Crystal record: Li2ZnGeS4 (Ama2)

Li2ZnGeS4 was built from Li2ZnSiS4 (I-4; itself a constructed crystal) by replacing Si by Ge, then rearranging the Li and Zn atoms into a pattern of space group Ama2.

PBEsol: plane-wave DFT (VASP), gave the structure
G0W0@HSE06: many-body GW (VASP), at the PBEsol geometry

Computing times, on virtual CPUs of a shared AMD EPYC server
Method | k-points | One run
PBEsol (VASP) | 4×4×3 | not given
r2SCAN (GPAW) | 4×4×3 | 7.6 min on 4 CPUs
TPSSh (VASP) | 2×2×2 | not given
HSE06 (VASP) | 2×2×2 | not given
G0W0@HSE06 (VASP) | 2×2×2 | not given
evGW@r2SCAN (VASP) | 2×2×2 | not given
One run is the wall time to compute the 16-atom cell from scratch, at fixed geometry with those k-points, plus any analysis of its bands, orbitals and charges, which differs between methods.

The G0W0@HSE06 gap is rough, as its basis and k-mesh aren't fully converged. The formation energy's elemental references include the S8 molecule.

The crystal is orthorhombic (Ama2). Its primitive cell in fractional coordinates:
a, b, c = 6.457, 6.457, 7.771 Å; α, β, γ = 90°, 90°, 74.83°
Li 0.0017 0.0017 0
Li 0.0052 0.4941 0.75
Li 0.4941 0.0052 0.25
Li 0.0017 0.0017 0.5
Zn 0.4961 0.4961 0.5
Zn 0.4961 0.4961 0
Ge 0.4829 0.0161 0.75
Ge 0.0161 0.4829 0.25
S 0.136 0.1117 0.75
S 0.6488 0.6081 0.25
S 0.6231 0.1274 0.5163
S 0.1274 0.6231 0.0163
S 0.6081 0.6488 0.75
S 0.1117 0.136 0.25
S 0.6231 0.1274 0.9837
S 0.1274 0.6231 0.4837

At 0 K, the machine-learned potential SevenNet-l3i5+D3(BJ) finds no imaginary vibration in a supercell of 64 atoms. In PBEsol another ordering, of space group C2, lies 15 meV/atom lower.

Method | Band gap (eV) | Formation energy (eV/atom) | Volume per atom (Å³)
PBEsol | 2.43 | −0.893 | 19.55
G0W0@HSE06 | 4.57 | n/a | n/a

In PBEsol the gap is direct in this ordered cell; the valence edge is mainly S p. evGW@r2SCAN tends to overestimate gaps. The self-consistent evGW@r2SCAN in the program VASP gives a band gap of 4.81 eV.